Relaxed structures: I41/a SrMoO4(112) on I4/mmm Ca4Sb2O(001)

2 cells of SrMoO4(112) on 5 of Ca4Sb2O(001), with [3-1-1] along [2-10]; the film is strained by +4.7% and −3.0% in the plane and −0.4% along its normal. The learned potential PET-MAD placed the film on the substrate, for up to three pairs of terminations. DFT then relaxed up to 6 Å on each side of the interface, with the rest of the substrate held and the rest of the film rigid, and the same atoms of each slab alone.

The interface (60 Ca, 24 Mo, 111 O, 30 Sb and 24 Sr atoms), relaxed in r2SCAN+rVV10:
249
Lattice="4.679 9.358 0 -9.358 4.679 0 0 0 56" pbc="T T F"
Ca 0 0 6.734
Ca -4.679 4.679 6.734
Ca 0 4.679 6.734
Ca -4.679 9.357 6.734
Ca 0 9.357 6.734
Sb -2.343 2.341 6.969
Sb -7.022 7.02 6.969
Sb -2.343 7.02 6.969
Sb 2.336 7.02 6.969
Sb -2.343 11.699 6.969
O -4.679 4.677 9.203
O 0 4.677 9.203
O -4.679 9.356 9.203
O 0 9.356 9.203
O 4.679 9.356 9.203
Ca -4.678 2.338 9.26
Ca 0.001 2.338 9.26
Ca -7.02 4.676 9.259
Ca -2.341 4.676 9.259
Ca 2.338 4.676 9.259
Ca -4.678 7.017 9.26
Ca 0.001 7.017 9.26
Ca -2.341 9.355 9.259
Ca 2.338 9.355 9.259
Ca -4.678 11.696 9.26
Sb -2.34 2.34 11.527
Sb -7.018 7.019 11.527
Sb -2.339 7.019 11.527
Sb 2.34 7.019 11.527
Sb -2.34 11.697 11.527
Ca 0 0 11.949
Ca -4.679 4.679 11.949
Ca 0 4.679 11.949
Ca -4.679 9.358 11.949
Ca 0 9.358 11.949
Ca -2.34 2.34 14.703
Ca -7.018 7.019 14.703
Ca -2.339 7.019 14.703
Ca 2.34 7.019 14.703
Ca -2.34 11.697 14.703
Sb 0 0 15.125
Sb -4.679 4.679 15.125
Sb 0 4.679 15.125
Sb -4.679 9.358 15.125
Sb 0 9.358 15.125
Ca -4.679 2.339 17.389
O -2.34 2.34 17.389
Ca 0 2.34 17.389
Ca -7.018 4.679 17.389
Ca -2.34 4.679 17.389
Ca 2.339 4.679 17.389
O -7.018 7.019 17.389
Ca -4.679 7.019 17.389
O -2.339 7.019 17.389
Ca 0 7.018 17.389
O 2.34 7.019 17.389
Ca -2.34 9.358 17.389
Ca 2.339 9.358 17.389
Ca -4.679 11.697 17.389
O -2.34 11.697 17.389
Sb 0 0 19.653
Sb -4.679 4.679 19.653
Sb 0 4.679 19.653
Sb -4.679 9.358 19.653
Sb 0 9.358 19.653
Ca -2.34 2.34 20.075
Ca -7.018 7.019 20.075
Ca -2.339 7.019 20.075
Ca 2.34 7.019 20.075
Ca -2.34 11.697 20.075
Ca 0 0 22.829
Ca -4.679 4.679 22.829
Ca 0 4.679 22.829
Ca -4.679 9.358 22.829
Ca 0 9.358 22.829
Sb -2.34 2.34 23.251
Sb -7.018 7.019 23.251
Sb -2.339 7.019 23.251
Sb 2.34 7.019 23.251
Sb -2.34 11.697 23.251
O -4.683 4.676 25.44
Ca -4.664 2.348 25.524
Ca 0.011 2.334 25.515
O -9.348 4.693 25.452
Ca -7.022 4.706 25.502
Ca -2.341 4.68 25.483
O 0.018 4.685 25.523
Ca -4.678 7.033 25.457
Ca 0.012 7.022 25.504
Ca -6.981 9.378 25.527
O -4.654 9.399 25.502
Ca -2.347 9.35 25.478
O -0.007 9.366 25.573
Ca 2.358 9.372 25.575
Ca -4.68 11.73 25.575
Sb -2.367 7.007 27.661
Sb -6.968 7.055 27.761
Sb -2.37 2.348 27.875
Sb 2.419 7.056 27.939
Ca -4.688 4.75 28.033
Ca 0.024 4.652 28.01
Sb -2.304 11.801 27.978
Ca -0.129 9.29 28.094
Ca -4.585 9.247 28.212
Ca 0.019 0.068 28.317
O -0.038 5.362 30.073
O -5.087 4.67 30.184
O -0.904 9.128 30.247
O -4.047 8.969 30.557
O -4.726 13.806 30.609
O 0.977 2.384 30.937
Mo -6.147 3.372 31.117
O -2.306 6.763 31.063
Mo -2.355 8.481 31.103
Sr -5.884 7.009 31.295
Sr -2.794 4.26 31.395
Sr -5.204 11.348 31.37
O -2.78 11.533 31.386
O -1.739 1.917 31.55
O 2.343 4.831 31.596
Sr 1.116 9.577 31.593
Mo -0.108 1.243 31.659
O -4.737 2.501 31.74
Mo 0.656 5.405 31.663
O -6.718 4.675 32.201
O 0.661 7.104 32.236
O -0.519 4.425 32.557
O -2.076 8.893 32.804
O 3.129 8.609 32.88
O -4.054 6.155 32.964
O 0.337 1.204 33.392
O -5.26 10.245 33.743
O -3.019 3.298 33.841
O -6.317 7.58 33.932
O 0.71 9.922 33.989
O 1.301 5.128 34.45
O -1.128 12.126 34.527
Mo -3.556 6.312 34.646
Mo 3.531 8.69 34.624
Mo -6.403 9.206 34.631
Sr -2.931 10.413 34.639
Mo -4.134 2.209 34.666
Sr -0.604 3.327 34.713
Sr -7.001 5.125 34.653
Sr -0.021 7.5 34.654
O -1.871 5.786 34.798
O -4.189 12.726 34.836
O -3.641 7.984 35.268
O -1.355 0.913 35.41
O 2.388 7.61 35.432
O -4.666 5.286 35.569
O -8.042 7.091 36.1
O -1.023 9.43 36.1
O -3.694 2.282 36.381
O -6.034 9.3 36.381
O -7.141 4.156 37.009
O -0.123 6.495 37.009
O -1.044 3.774 37.147
O -3.384 10.792 37.147
O -2.914 5.941 37.646
O 4.105 8.281 37.646
Sr -1.812 1.341 37.841
Sr -4.753 4.229 37.837
Mo -1.239 5.402 37.843
Sr 2.266 6.569 37.837
Mo -7.664 7.187 37.835
Sr -4.152 8.36 37.841
Mo -0.646 9.527 37.835
Mo -3.579 12.42 37.843
O -5.989 6.649 38.036
O 1.029 8.988 38.036
O 1.499 4.135 38.532
O -0.84 11.154 38.532
O 0.577 1.416 38.672
O -1.762 8.434 38.672
O -2.874 3.287 39.298
O -5.214 10.305 39.298
O -0.866 5.496 39.579
O -3.206 12.514 39.579
O -4.313 7.37 40.207
O 2.705 9.71 40.207
O -5.235 4.649 40.345
O 1.784 6.988 40.345
O -7.104 6.816 40.844
O -0.086 9.156 40.844
Mo -2.497 3.383 41.033
Sr 1.015 4.556 41.039
Sr -8.943 5.104 41.035
Mo -5.43 6.277 41.041
Sr -1.925 7.444 41.035
Mo 1.588 8.616 41.041
Mo -4.836 10.402 41.033
Sr -1.324 11.574 41.039
O -0.822 2.845 41.234
O -3.162 9.863 41.234
O -2.692 5.01 41.73
O -5.031 12.029 41.73
O -3.613 2.291 41.871
O -5.953 9.309 41.871
O -7.065 4.162 42.496
O -0.047 6.501 42.496
O -5.057 6.371 42.777
O 1.961 8.71 42.777
O 0.854 3.566 43.405
O -1.486 10.585 43.405
O -0.081 0.843 43.532
O -2.421 7.861 43.532
O -1.915 3.046 44.12
O -4.255 10.065 44.12
Mo -0.244 2.466 44.249
Mo -6.672 4.244 44.218
Mo 0.346 6.584 44.218
Mo -2.584 9.485 44.249
Sr -3.21 5.442 44.261
Sr 3.809 7.782 44.261
Sr -6.086 8.33 44.278
Sr 0.932 10.67 44.278
O -5.023 3.65 44.419
O 1.995 5.989 44.419
O -6.757 5.877 44.92
O 0.262 8.216 44.92
O -0.822 5.57 45.082
O -3.161 12.588 45.082
O -4.147 7.413 45.747
O 2.871 9.752 45.747
O 0.237 2.562 45.95
O -2.102 9.581 45.95
O -3.342 4.405 46.601
O -5.681 11.424 46.601
O -6.748 8.662 46.804
O 0.271 11.001 46.804
Sr -1.037 4.541 47.344
Sr -7.171 6.187 47.35
Sr -0.153 8.527 47.35
Sr -3.377 11.56 47.344
O -6.175 3.859 47.421
O 0.843 6.199 47.421
Mo -4.461 3.309 47.479
Mo 2.558 5.648 47.479
Mo -3.729 7.54 47.489
Mo 3.289 9.88 47.489
O -9.084 4.578 47.768
O -2.065 6.918 47.768
O -1.435 2.18 48.067
O -3.774 9.198 48.067
O -4.929 6.597 48.347
O 2.09 8.937 48.347
O -3.994 3.254 49.111
O -6.333 10.273 49.111

The strained slab of I41/a SrMoO4(112) alone (24 Mo, 96 O and 24 Sr atoms), relaxed in r2SCAN+rVV10:
144
Lattice="4.679 9.358 0 -9.358 4.679 0 0 0 33.6" pbc="T T F"
O 0.248 5.556 7.131
O -2.088 12.578 7.132
O -8.197 6.907 7.902
O -1.179 9.247 7.901
O -2.315 6.638 8.185
O -4.655 13.656 8.186
O -1.689 1.907 8.492
O -4.028 8.926 8.492
Mo -0.026 1.277 8.766
O -4.608 2.608 8.846
Mo -6.321 3.167 8.771
O 2.41 4.947 8.844
Mo 0.697 5.506 8.769
Mo -2.365 8.296 8.765
Sr -2.734 4.277 8.901
Sr -5.946 7.312 8.885
Sr 1.072 9.652 8.885
Sr -5.074 11.296 8.901
O -6.366 4.838 9.434
O 0.653 7.177 9.432
O -0.433 4.421 9.654
O -2.773 11.44 9.653
O -3.995 6.27 10.302
O 3.023 8.61 10.302
O 0.4 1.408 10.505
O -1.939 8.427 10.504
O -2.934 3.269 11.164
O -5.274 10.288 11.163
O -6.344 7.628 11.313
O 0.675 9.967 11.313
O 1.279 5.179 11.824
O -1.061 12.198 11.823
Mo -4.092 2.239 12.022
Sr -0.54 3.385 11.985
Sr -7.029 5.168 11.96
Mo -3.525 6.37 12.006
Sr -0.011 7.507 11.96
Mo 3.494 8.709 12.006
Mo -6.431 9.257 12.022
Sr -2.88 10.403 11.985
O -1.86 5.774 12.153
O -4.2 12.792 12.152
O -1.331 0.982 12.706
O -3.671 8.001 12.706
O -4.652 5.305 12.862
O 2.367 7.645 12.862
O -8.032 7.13 13.46
O -1.013 9.47 13.46
O -3.684 2.321 13.741
O -6.024 9.339 13.741
O -7.131 4.195 14.369
O -0.113 6.535 14.369
O -1.034 3.813 14.506
O -3.374 10.832 14.506
O -2.904 5.981 15.006
O 4.115 8.32 15.006
Sr -1.803 1.381 15.201
Sr -4.743 4.269 15.197
Mo -1.229 5.441 15.203
Sr 2.276 6.608 15.197
Mo -7.654 7.227 15.195
Sr -4.142 8.399 15.201
Mo -0.636 9.566 15.195
Mo -3.569 12.46 15.203
O -5.979 6.689 15.396
O 1.039 9.028 15.396
O 1.509 4.175 15.892
O -0.83 11.193 15.892
O 0.587 1.456 16.032
O -1.752 8.474 16.032
O -2.865 3.326 16.658
O -5.204 10.345 16.658
O -0.857 5.535 16.939
O -3.196 12.554 16.939
O -4.303 7.41 17.567
O 2.715 9.749 17.567
O -5.225 4.688 17.705
O 1.793 7.028 17.705
O -7.095 6.856 18.204
O -0.076 9.195 18.204
Mo -2.487 3.423 18.393
Sr 1.025 4.595 18.399
Sr -8.934 5.144 18.395
Mo -5.42 6.316 18.401
Sr -1.915 7.483 18.395
Mo 1.598 8.656 18.401
Mo -4.827 10.441 18.393
Sr -1.314 11.614 18.399
O -0.812 2.885 18.594
O -3.152 9.903 18.594
O -2.682 5.05 19.09
O -5.021 12.068 19.09
O -3.604 2.33 19.231
O -5.943 9.349 19.231
O -7.055 4.201 19.856
O -0.037 6.541 19.856
O -5.047 6.41 20.137
O 1.971 8.75 20.137
O 0.864 3.606 20.765
O -1.476 10.624 20.765
O -0.071 0.882 20.892
O -2.411 7.901 20.892
O -1.905 3.086 21.48
O -4.245 10.104 21.48
Mo -0.234 2.506 21.609
Mo -6.663 4.284 21.578
Sr -3.2 5.482 21.621
Mo 0.356 6.623 21.578
Sr 3.818 7.822 21.621
Sr -6.076 8.37 21.638
Mo -2.574 9.524 21.609
Sr 0.942 10.709 21.638
O -5.013 3.689 21.779
O 2.005 6.029 21.779
O -6.747 5.916 22.28
O 0.271 8.256 22.28
O -0.812 5.609 22.442
O -3.152 12.627 22.442
O -4.137 7.452 23.107
O 2.881 9.792 23.107
O 0.247 2.602 23.31
O -2.093 9.62 23.31
O -3.332 4.445 23.961
O -5.671 11.463 23.961
O -6.738 8.701 24.164
O 0.281 11.041 24.164
Sr -1.027 4.581 24.704
Sr -7.162 6.227 24.709
Sr -0.143 8.566 24.709
Sr -3.367 11.599 24.704
Mo -4.451 3.348 24.839
O -6.166 3.899 24.781
Mo 2.568 5.688 24.839
O 0.853 6.238 24.781
Mo -3.72 7.58 24.849
Mo 3.299 9.919 24.849
O -9.074 4.618 25.128
O -2.056 6.957 25.128
O -1.425 2.22 25.427
O -3.764 9.238 25.427
O -4.919 6.637 25.707
O 2.099 8.976 25.707
O -3.984 3.294 26.471
O -6.323 10.312 26.471
